Relaxed structures: BaMg2As2O8

Hydrostatic pressure was applied to BaMg2As2O8. The atoms and the lattice relaxed at each pressure.

BaMg2As2O8 (R-3), relaxed in r2SCAN+D4:
{"group": "R-3", "cell": {"a": 4.994, "c": 23.143}, "sites": [["As", "6c", 0, 0, 0.4254], ["Ba", "3a", 0, 0, 0], ["Mg", "6c", 0, 0, 0.1704], ["O", "6c", 0, 0, 0.3538], ["O", "18f", 0.0041, 0.6544, 0.2176]]}

BaMg2As2O8 (R-3), at 1.5 GPa, relaxed in r2SCAN:
{"group": "R-3", "cell": {"a": 4.991, "c": 22.912}, "sites": [["As", "6c", 0, 0, 0.4247], ["Ba", "3a", 0, 0, 0], ["Mg", "6c", 0, 0, 0.1707], ["O", "6c", 0, 0, 0.3524], ["O", "18f", 0.0037, 0.3498, 0.218]]}

BaMg2As2O8 (R-3), at 1.5 GPa, relaxed in PBEsol:
{"group": "R-3", "cell": {"a": 4.999, "c": 22.618}, "sites": [["As", "6c", 0, 0, 0.4237], ["Ba", "3a", 0, 0, 0], ["Mg", "6c", 0, 0, 0.1713], ["O", "6c", 0, 0, 0.3501], ["O", "18f", 0.0008, 0.6518, 0.2189]]}

BaMg2As2O8 (R-3), at 1.5 GPa, relaxed in r2SCAN+D4:
{"group": "R-3", "cell": {"a": 4.981, "c": 22.681}, "sites": [["As", "6c", 0, 0, 0.4241], ["Ba", "3a", 0, 0, 0], ["Mg", "6c", 0, 0, 0.1708], ["O", "6c", 0, 0, 0.3511], ["O", "18f", 0.0031, 0.6535, 0.2184]]}

BaMg2As2O8 (R-3), at 3 GPa, relaxed in r2SCAN:
{"group": "R-3", "cell": {"a": 4.979, "c": 22.504}, "sites": [["As", "6c", 0, 0, 0.4235], ["Ba", "3a", 0, 0, 0], ["Mg", "6c", 0, 0, 0.171], ["O", "6c", 0, 0, 0.35], ["O", "18f", 0.0029, 0.6531, 0.2188]]}

BaMg2As2O8 (R-3), at 3 GPa, relaxed in PBEsol:
{"group": "R-3", "cell": {"a": 4.986, "c": 22.21}, "sites": [["As", "6c", 0, 0, 0.4224], ["Ba", "3a", 0, 0, 0], ["Mg", "6c", 0, 0, 0.1717], ["O", "6c", 0, 0, 0.3476], ["O", "18f", 0.0001, 0.6509, 0.7804]]}

BaMg2As2O8 (R-3), at 3 GPa, relaxed in r2SCAN+D4:
{"group": "R-3", "cell": {"a": 4.969, "c": 22.304}, "sites": [["As", "6c", 0, 0, 0.4229], ["Ba", "3a", 0, 0, 0], ["Mg", "6c", 0, 0, 0.1712], ["O", "6c", 0, 0, 0.3488], ["O", "18f", 0.0024, 0.6527, 0.2191]]}

BaMg2As2O8 (R-3), at 4.5 GPa, relaxed in r2SCAN:
{"group": "R-3", "cell": {"a": 4.967, "c": 22.168}, "sites": [["As", "6c", 0, 0, 0.4225], ["Ba", "3a", 0, 0, 0], ["Mg", "6c", 0, 0, 0.1714], ["O", "6c", 0, 0, 0.348], ["O", "18f", 0.0022, 0.3498, 0.2194]]}

BaMg2As2O8 (R-3), at 4.5 GPa, relaxed in PBEsol:
{"group": "R-3", "cell": {"a": 4.973, "c": 21.882}, "sites": [["As", "6c", 0, 0, 0.4214], ["Ba", "3a", 0, 0, 0], ["Mg", "6c", 0, 0, 0.1721], ["O", "6c", 0, 0, 0.3455], ["O", "18f", 0.0008, 0.35, 0.7798]]}

BaMg2As2O8 (R-3), at 4.5 GPa, relaxed in r2SCAN+D4:
{"group": "R-3", "cell": {"a": 4.957, "c": 21.993}, "sites": [["As", "6c", 0, 0, 0.422], ["Ba", "3a", 0, 0, 0], ["Mg", "6c", 0, 0, 0.1715], ["O", "6c", 0, 0, 0.3469], ["O", "18f", 0.0017, 0.3496, 0.2196]]}

BaMg2As2O8 (R-3), at 6 GPa, relaxed in r2SCAN:
{"group": "R-3", "cell": {"a": 4.954, "c": 21.888}, "sites": [["As", "6c", 0, 0, 0.4216], ["Ba", "3a", 0, 0, 0], ["Mg", "6c", 0, 0, 0.1717], ["O", "6c", 0, 0, 0.3462], ["O", "18f", 0.0015, 0.6518, 0.2198]]}

BaMg2As2O8 (R-3), at 6 GPa, relaxed in PBEsol:
{"group": "R-3", "cell": {"a": 4.96, "c": 21.61}, "sites": [["As", "6c", 0, 0, 0.4205], ["Ba", "3a", 0, 0, 0], ["Mg", "6c", 0, 0, 0.1724], ["O", "6c", 0, 0, 0.3438], ["O", "18f", 0.0015, 0.6508, 0.7794]]}

BaMg2As2O8 (R-3), at 6 GPa, relaxed in r2SCAN+D4:
{"group": "R-3", "cell": {"a": 4.944, "c": 21.734}, "sites": [["As", "6c", 0, 0, 0.4212], ["Ba", "3a", 0, 0, 0], ["Mg", "6c", 0, 0, 0.1718], ["O", "6c", 0, 0, 0.3453], ["O", "18f", 0.0011, 0.6515, 0.2201]]}
